Relaxed surfaces of CsAg2Te2 (I4/mmm)

Miller indices refer to the conventional cell with roughly a = 4.6 Å, c = 15.3 Å. A slab's termination, or an adsorbate's site, needn't be the most stable one. Unless it was free, the lattice is the bulk crystal's, which may come from another functional.

A (001) slab with CO2H added as an adsorbate (8 Ag, 1 C, 4 Cs, 1 H, 2 O and 8 Te atoms), relaxed in RPBE with the first 11 atoms held:
24
Lattice="6.6942 0 0 0 6.6942 0 0 0 32.5425" pbc="T T F"
Cs 0 0 7.508
Te 3.347 0 9.291
Te 0 3.347 9.291
Ag 1.685 1.685 10.976
Ag 5.009 1.685 10.976
Ag 1.685 5.009 10.976
Ag 5.009 5.009 10.976
Te 0 0 12.646
Te 3.347 3.347 12.662
Cs 3.347 0 15.021
Cs 0 3.347 15.021
Te 0.006 0.078 17.419
Te 3.322 3.193 17.585
Ag 1.885 5.316 18.809
Ag 4.813 5.286 18.759
Ag 4.937 1.56 19.328
Ag 1.742 1.59 19.416
Te 3.371 6.445 20.981
Te 6.679 2.911 21.239
H 1.078 0.337 22.18
O 0.563 0.437 23.023
C 6.542 1.584 23.011
Cs 3.327 3.389 23.231
O 5.873 1.888 23.99

A (001) slab with CO2H added as an adsorbate (8 Ag, 1 C, 4 Cs, 1 H, 2 O and 8 Te atoms), relaxed in RPBE with the first 11 atoms held:
24
Lattice="6.6942 0 0 0 6.6942 0 0 0 32.5425" pbc="T T F"
Cs 0 0 7.508
Te 3.347 0 9.291
Te 0 3.347 9.291
Ag 1.685 1.685 10.976
Ag 5.009 1.685 10.976
Ag 1.685 5.009 10.976
Ag 5.009 5.009 10.976
Te 0 0 12.646
Te 3.347 3.347 12.662
Cs 3.347 0 15.021
Cs 0 3.347 15.021
Te 0 6.658 17.427
Te 3.347 3.422 17.522
Ag 1.897 1.373 18.874
Ag 4.797 1.373 18.874
Ag 1.75 5.079 19.269
Ag 4.944 5.079 19.269
Te 3.347 0.084 21.004
Te 0 3.528 20.989
H 0 6.29 21.907
O 0 6.007 22.845
C 0 4.652 22.901
Cs 3.347 3.223 23.156
O 0 4.091 23.989

A (001) slab (8 Ag, 4 Cs and 8 Te atoms), relaxed in RPBE with the first 11 atoms held:
20
Lattice="6.6942 0 0 0 6.6942 0 0 0 32.5425" pbc="T T F"
Cs 0 0 7.508
Te 3.347 0 9.291
Te 0 3.347 9.291
Ag 1.685 1.685 10.976
Ag 5.009 1.685 10.976
Ag 1.685 5.009 10.976
Ag 5.009 5.009 10.976
Te 0 0 12.646
Te 3.347 3.347 12.662
Cs 3.347 0 15.021
Cs 0 3.347 15.021
Te 3.347 3.345 17.416
Te 0 6.692 17.383
Ag 1.655 1.658 19.079
Ag 5.039 1.659 19.079
Ag 1.659 5.037 19.076
Ag 5.035 5.036 19.076
Te 3.347 0.003 20.758
Te 0 3.351 20.76
Cs 3.347 3.348 22.528

A (001) slab with CO2H added as an adsorbate (8 Ag, 1 C, 4 Cs, 1 H, 2 O and 8 Te atoms), relaxed in RPBE with the first 11 atoms held:
24
Lattice="6.6942 0 0 0 6.6942 0 0 0 32.5425" pbc="T T F"
Cs 0 0 7.508
Te 3.347 0 9.291
Te 0 3.347 9.291
Ag 1.685 1.685 10.976
Ag 5.009 1.685 10.976
Ag 1.685 5.009 10.976
Ag 5.009 5.009 10.976
Te 0 0 12.646
Te 3.347 3.347 12.662
Cs 3.347 0 15.021
Cs 0 3.347 15.021
Te 6.614 0.148 17.559
Te 3.577 3.351 17.67
Ag 1.263 4.543 18.597
Ag 2.085 1.338 18.97
Ag 5.084 1.617 19.408
Ag 5.028 5.187 19.41
Te 2.824 6.267 21.123
Te 0.579 4.627 21.323
O 5.002 1.999 21.802
H 0.055 1.03 22.221
C 5.901 1.62 22.642
Cs 2.801 2.561 23.817
O 5.891 1.852 23.88

A (001) slab with CO2H added as an adsorbate (8 Ag, 1 C, 4 Cs, 1 H, 2 O and 8 Te atoms), relaxed in RPBE with the first 11 atoms held:
24
Lattice="6.6942 0 0 0 6.6942 0 0 0 32.5425" pbc="T T F"
Cs 0 0 7.508
Te 3.347 0 9.291
Te 0 3.347 9.291
Ag 1.685 1.685 10.976
Ag 5.009 1.685 10.976
Ag 1.685 5.009 10.976
Ag 5.009 5.009 10.976
Te 0 0 12.646
Te 3.347 3.347 12.662
Cs 3.347 0 15.021
Cs 0 3.347 15.021
Te 0.218 0.067 17.647
Te 3.22 3.138 17.576
Ag 4.752 5.285 18.528
Ag 5.554 2.181 18.92
Ag 1.836 5.012 19.386
Ag 1.77 1.617 19.483
Te 6.269 3.942 21.038
Te 4.019 5.584 21.314
O 1.991 1.529 21.869
H 0.188 0.627 22.182
C 1.054 1.145 22.664
Cs 4.205 2.068 23.845
O 1.042 1.294 23.912

A (001) slab (8 Ag, 4 Cs and 8 Te atoms), relaxed in RPBE with the first 11 atoms held:
20
Lattice="6.6942 0 0 0 6.6942 0 0 0 32.5425" pbc="T T F"
Cs 0 0 7.508
Te 3.347 0 9.291
Te 0 3.347 9.291
Ag 1.685 1.685 10.976
Ag 5.009 1.685 10.976
Ag 1.685 5.009 10.976
Ag 5.009 5.009 10.976
Te 0 0 12.646
Te 3.347 3.347 12.662
Cs 3.347 0 15.021
Cs 0 3.347 15.021
Te 0.191 6.491 17.74
Te 3.153 3.498 17.764
Ag 4.993 1.618 18.298
Ag 2.132 1.277 19.223
Ag 4.666 5.453 19.17
Ag 1.13 4.467 19.603
Te 3.354 6.634 21.397
Te 1.417 4.859 22.348
Cs 4.795 3.195 22.587
